Relaxed structures: amorphous Fe70B25Nb5

A learned potential made each cell by melting and quenching, and DFT then relaxed it at 0 K.

A cell of the glass, with its volume free (25 B, 70 Fe and 5 Nb atoms), relaxed in r2SCAN:
100
Lattice="10.1519 0 0 0 10.1519 0 0 0 10.1519" pbc="T T T"
Fe 4.397 4.6 0.095
B 7.34 9.014 0.081
Fe 5.297 8.528 0.276
B 1.577 7.982 0.475
B 0.447 4.194 0.601
Fe 7.783 2.127 0.717
Fe 8.594 4.377 0.723
B 8.648 6.383 0.987
Fe 8.855 10.14 1.026
B 3.917 2.782 1.076
B 4.476 6.516 1.184
Fe 4.309 0.681 1.384
Fe 1.913 1.107 1.446
Fe 6.557 5.732 1.361
Fe 2.058 3.489 1.596
Fe 6.497 0.013 1.734
Fe 2.036 5.994 1.697
Fe 9.992 7.921 1.671
Fe 5.887 3.094 1.77
Fe 3.279 8.38 1.823
Fe 7.616 7.946 1.945
B 1.379 9.263 1.858
Fe 9.956 2.632 1.997
Fe 4.139 4.632 2.474
Fe 9.788 5.69 2.747
Fe 5.317 7.647 2.735
Fe 8.098 1.24 3.024
Fe 3.639 2.242 3.135
Fe 0.214 0.301 3.195
B 1.469 2.11 3.258
B 5.981 1.655 3.375
Fe 2.515 0.043 3.501
Nb 7.771 3.781 3.474
Fe 1.346 7.949 3.548
Fe 4.825 9.963 3.668
B 5.414 3.317 3.83
Fe 1.497 4.251 3.867
Fe 3.252 6.326 3.898
Fe 5.787 5.584 4.017
B 6.942 7.432 4.005
B 3.513 8.362 4.014
Fe 9.05 8.272 4.124
Fe 7.029 9.532 4.131
Fe 9.839 2.499 4.465
B 9.029 0.492 4.749
Fe 3.681 3.98 4.841
B 9.617 4.556 4.767
Fe 8.175 6.041 4.849
Fe 0.461 6.442 5.233
Fe 4.787 1.706 5.254
Fe 7.314 1.697 5.315
Fe 5.171 7.848 5.274
Nb 2.069 1.807 5.551
B 2.342 5.442 5.592
Fe 5.977 3.98 5.721
B 7.278 8.014 5.701
Fe 3.5 9.716 5.674
Fe 2.559 7.564 5.854
Nb 0.636 9.369 5.914
Fe 0.88 4.092 6.261
Fe 4.302 5.777 6.321
Fe 8.272 9.682 6.271
Fe 8.229 3.874 6.385
Fe 5.88 9.875 6.525
Fe 6.69 6.26 6.743
B 9.359 5.507 6.771
Nb 9.644 1.823 6.949
Fe 9.006 7.564 6.902
Fe 6.008 2.171 7.29
Nb 3.617 3.398 7.397
B 2.569 9.127 7.378
B 7.538 0.911 7.497
Fe 3.973 0.717 7.641
Fe 1.957 5.927 7.655
Fe 4.181 7.736 7.727
Fe 1.499 0.63 7.997
B 1.421 2.759 7.978
Fe 5.897 4.421 8.111
Fe 6.923 8.311 8.092
B 9.983 6.363 8.2
B 3.941 5.515 8.392
Fe 1.096 8.057 8.366
Fe 10.026 4.229 8.46
B 5.126 9.376 8.506
Fe 9.035 9.956 8.554
Fe 7.885 2.856 8.655
Fe 8.021 5.582 8.857
Fe 6.59 0.464 9.247
Fe 5.71 6.453 9.298
Fe 2.103 4.365 9.429
Fe 3.014 9.28 9.474
B 4.556 0.462 9.581
Fe 2.845 1.942 9.596
Fe 5.333 2.424 9.633
Fe 8.854 7.834 9.645
Fe 0.145 2.17 9.777
Fe 3.107 6.829 9.799
B 6.642 4.081 10.07
Fe 0.413 6.158 10.106
Fe 0.755 9.863 10.11

A cell of the glass, with its volume free (25 B, 70 Fe and 5 Nb atoms), relaxed in r2SCAN:
100
Lattice="10.1493 0 0 0 10.1493 0 0 0 10.1493" pbc="T T T"
Fe 9.052 1.078 0.031
Fe 8.307 5.067 0.059
Fe 0.259 9.089 0.105
B 9.272 3.259 0.407
Fe 1.093 2.902 0.505
Fe 3.506 3.277 0.538
B 6.858 1.074 0.619
Fe 5.923 4.218 0.636
Fe 2.095 5.511 0.664
Fe 7.776 9.096 0.702
B 0.719 0.778 0.999
Fe 6.425 6.638 1.23
Nb 5.12 9.48 1.263
B 3.716 1.258 1.418
B 3.652 7.247 1.494
Fe 2.346 9.589 1.514
Fe 7.704 3.011 1.634
Fe 8.828 7.188 1.741
Fe 10.095 4.753 1.829
Fe 4.132 5.143 1.897
B 1.976 3.89 2.119
B 7.832 5.163 2.1
Fe 1.095 7.572 2.131
Fe 5.543 1.955 2.178
Fe 9.784 2.197 2.265
Fe 7.672 0.697 2.441
Fe 1.927 1.639 2.404
Fe 9.907 9.936 2.543
B 3.502 8.412 2.876
Fe 3.615 3.081 3.128
Fe 6.004 4.326 3.107
Fe 5.043 7.009 3.127
Fe 7.125 8.493 3.06
Fe 3.924 0.466 3.404
Nb 2.447 5.856 3.537
Fe 9.886 6.118 3.693
B 9.892 8.286 3.742
B 5.092 8.974 3.736
B 6.922 2.44 3.758
Fe 8.473 3.957 3.757
Fe 7.272 6.234 3.826
Fe 1.779 9.384 3.941
B 0.631 1.114 4.002
B 8.493 9.598 4.076
Nb 0.776 3.45 4.236
Fe 6.33 0.415 4.363
Fe 8.708 1.574 4.591
Fe 5.01 2.447 4.836
Fe 3.543 8.022 4.925
Fe 2.48 1.404 5.059
Fe 4.906 5.804 5.252
Fe 0.962 7.367 5.346
Fe 8.554 7.79 5.26
Fe 3.131 3.902 5.449
Fe 5.999 8.057 5.431
Fe 6.778 4.163 5.474
Fe 10.084 9.861 5.532
Fe 9.026 5.417 5.723
B 7.892 9.938 5.675
Fe 4.329 0.01 5.879
B 7.109 6.225 5.851
B 2.807 6.31 5.896
Fe 1.191 4.991 6.22
Fe 8.992 3.196 6.394
B 4.975 3.88 6.423
B 6.347 9.954 6.47
Fe 2.053 9.072 6.66
Fe 1.131 2.324 6.845
Nb 6.35 2.032 6.995
B 2.636 0.791 7.119
B 8.248 6.688 7.172
Fe 3.915 7.677 7.32
Fe 7.706 8.69 7.326
Fe 8.65 0.948 7.405
Fe 3.758 2.428 7.447
Fe 3.696 5.164 7.37
Fe 5.981 6.493 7.53
B 5.669 8.716 7.458
Fe 9.955 7.918 7.588
Fe 7.602 4.731 7.9
Fe 0.523 0.193 8.048
Fe 9.835 5.453 8.03
Fe 1.892 6.619 7.983
Fe 4.298 10.052 8.303
Fe 5.376 3.995 8.51
Fe 9.847 2.968 8.597
Fe 2.1 4.023 8.677
B 1.441 8.539 8.659
Fe 6.731 0.034 8.928
B 8.798 9.455 8.923
Fe 8.055 7.273 9.24
Fe 7.446 2.621 9.293
B 6.401 5.803 9.427
Fe 5.612 7.965 9.404
Nb 2.415 1.024 9.536
Fe 4.228 5.966 9.622
Fe 5.115 1.77 9.724
B 0.257 4.607 9.867
Fe 2.908 8.072 9.874
Fe 0.29 6.751 10

A cell of the glass, with its volume free (25 B, 70 Fe and 5 Nb atoms), relaxed in r2SCAN:
100
Lattice="10.161 0 0 0 10.161 0 0 0 10.161" pbc="T T T"
Fe 8.006 9.516 0.348
Fe 6.76 4.516 0.457
Fe 3.543 8.27 0.541
Nb 3.272 1.123 0.585
Fe 8.062 6.834 0.586
B 1.495 7.381 0.724
Fe 5.492 2.538 0.822
B 0.649 1.532 0.933
Fe 1.351 9.615 1.016
B 7.819 2.879 1.072
Nb 1.414 3.774 1.094
Fe 5.258 9.758 1.506
Fe 8.977 4.722 1.634
Fe 3.096 5.957 1.601
Fe 5.866 6.879 1.609
Fe 9.788 8.03 1.623
Fe 7.192 1.057 1.733
B 3.552 3.176 1.795
Fe 9.553 0.171 2.12
Fe 9.413 2.444 2.348
Fe 5.023 4.613 2.321
B 2.164 7.897 2.251
B 7.2 5.441 2.354
Fe 0.824 6.115 2.49
Fe 7.245 8.716 2.539
Fe 1.948 1.954 2.796
Fe 4.627 1.926 3.018
Fe 6.908 3.192 2.974
Fe 4.376 7.99 2.993
Fe 2.844 9.835 2.976
Fe 8.653 6.926 3.439
Fe 0.439 4.102 3.607
Fe 0.768 8.47 3.747
Fe 3.008 4.143 3.812
B 8.993 9.193 3.82
Fe 5.552 10 3.949
Fe 8.02 0.901 3.959
Fe 8.342 4.639 4.098
Fe 2.672 6.869 4.18
Fe 0.521 0.806 4.346
Nb 6.172 6.254 4.269
B 9.384 2.611 4.533
B 6.001 1.706 4.77
B 3.776 9.214 4.758
Fe 5.347 3.682 4.894
Fe 0.409 6.244 4.978
B 2.04 9.65 5.001
B 9.308 8.05 5.135
Fe 7.333 8.749 5.134
Nb 3.428 1.416 5.195
B 4.076 5.44 5.159
Fe 1.297 2.992 5.398
Fe 7.68 2.673 5.589
Fe 4.615 7.559 5.579
B 7.107 4.595 5.83
B 7.006 0.685 5.893
Fe 9.587 4.345 6.128
Fe 9.035 0.306 6.162
Fe 8.15 6.349 6.17
Fe 0.867 8.444 6.225
Fe 5.2 9.923 6.319
Fe 3.545 3.771 6.602
Fe 2.629 6.09 6.582
Fe 3.079 9.08 6.723
Fe 1.27 0.621 6.807
Fe 5.399 5.496 6.861
Fe 5.708 2.044 7.01
B 1.902 2.49 7.204
Fe 6.352 7.909 7.22
Fe 8.92 8.281 7.239
B 7.901 1.671 7.341
Fe 9.847 2.491 7.521
Fe 0.39 6.296 7.463
Fe 7.671 3.935 7.801
B 1.925 7.672 7.81
Fe 3.511 1.513 7.941
Fe 7.082 10.017 8.018
Fe 1.561 4.249 8.248
B 3.708 5.141 8.226
Fe 4.163 7.415 8.184
B 9.643 4.606 8.324
Fe 5.425 3.761 8.601
B 8.862 6.559 8.621
Fe 6.794 6.165 8.729
Fe 4.635 9.81 8.745
Nb 9.618 0.347 8.921
Fe 2.163 9.429 8.879
B 7.906 8.115 8.976
B 5.23 1.667 9.094
Fe 1.501 1.866 9.159
Fe 7.351 1.99 9.33
Fe 2.357 6.35 9.298
Fe 0.136 8.055 9.289
B 8.445 5.067 9.562
Fe 6.013 8.276 9.848
Fe 9.447 3.189 9.871
Fe 3.515 3.751 9.881
Fe 4.759 5.872 9.941
B 6.17 0.429 10.02
Fe 0.231 5.79 10.086

A cell of the glass, with its volume free (25 B, 70 Fe and 5 Nb atoms), relaxed in r2SCAN:
100
Lattice="10.1502 0 0 0 10.1502 0 0 0 10.1502" pbc="T T T"
B 3.871 2.856 0.083
Fe 7.541 8.224 0.148
Fe 1.866 3.174 0.151
Fe 5.671 4.037 0.237
Fe 0.597 1.022 0.268
B 9.348 5.612 0.568
Fe 1.566 8.968 0.915
Fe 6.959 0.245 1.245
B 3.773 9.701 1.22
B 6.727 2.469 1.425
Fe 9.385 9.46 1.446
Fe 4.854 1.554 1.507
Fe 8.737 1.711 1.537
Fe 6.996 6.093 1.567
B 0.455 2.617 1.719
Fe 8.098 4.018 1.687
Fe 4.518 6.148 1.674
Fe 5.455 8.35 1.679
Fe 3.373 3.99 1.8
Fe 2.538 1.189 1.941
Fe 2.158 6.553 1.866
Fe 9.932 7.146 1.866
Fe 0.527 4.769 2.134
B 3.327 8.213 2.07
Fe 5.641 3.968 2.566
Fe 7.824 8.066 2.631
B 8.319 0.128 3.043
Fe 0.346 0.788 3.016
Fe 1.844 2.989 3.281
Fe 1.647 8.952 3.437
Fe 9.374 3.09 3.542
Fe 3.988 9.755 3.469
B 2.338 5.158 3.619
Fe 6.337 9.407 3.628
B 7.313 4.359 3.661
B 4.161 5.036 3.653
Fe 5.93 6.508 3.737
Nb 6.757 1.797 3.78
Fe 8.747 5.809 3.789
Fe 4.089 2.263 3.85
Fe 3.415 7.112 3.878
B 2.234 1.013 4.08
Fe 0.765 6.706 4.077
Fe 9.424 8.79 4.201
B 0.714 2.015 4.651
B 4.907 8.251 4.812
Fe 9.004 1.061 4.938
Fe 5.65 4.102 4.94
Fe 0.799 4.284 4.863
B 3.443 0.651 5.309
B 7.341 10.037 5.355
Fe 7.96 3.565 5.491
Fe 3.389 4.265 5.53
B 8.875 7.258 5.545
Fe 7.242 5.758 5.748
Fe 6.815 8.002 5.658
Fe 1.041 0.161 5.792
Fe 2.98 8.655 5.783
Fe 5.34 10.07 5.76
Fe 2.312 2.281 5.95
Fe 2.039 6.106 5.943
Fe 4.617 6.406 5.923
Fe 4.865 2.18 6.287
Fe 9.641 5.485 6.269
Fe 9.968 2.681 6.358
Fe 0.602 7.926 6.392
Fe 8.896 9.258 6.654
Nb 7.4 1.541 7.037
B 9.706 0.827 7.283
Fe 3.448 0.52 7.406
B 3.496 5.116 7.417
B 6.129 6.847 7.419
Fe 4.577 8.384 7.594
Nb 5.817 4.377 7.666
Fe 8.277 6.851 7.676
B 5.505 0.24 7.808
Fe 8.519 4.042 7.762
Nb 1.306 4.257 7.775
B 0.536 6.421 7.823
Fe 6.959 8.875 7.924
Fe 2.525 7.017 8.03
B 4.53 6.324 8.051
Fe 1.29 1.628 8.154
Fe 3.441 3.022 8.189
B 9.38 2.228 8.349
Fe 1.655 9.353 8.27
B 9.622 5.513 8.854
Fe 5.3 1.894 9.018
B 6.796 0.446 9.137
Fe 8.836 0.297 9.19
Nb 9.916 8.026 9.309
Fe 7.558 2.492 9.591
Fe 3.556 5.121 9.645
Fe 7.661 5.268 9.59
Fe 5.738 6.83 9.593
Fe 5.147 9.527 9.708
Fe 3.072 0.8 9.785
Fe 9.755 3.629 9.995
Fe 1.231 5.849 9.994
Fe 3.456 7.84 10.072
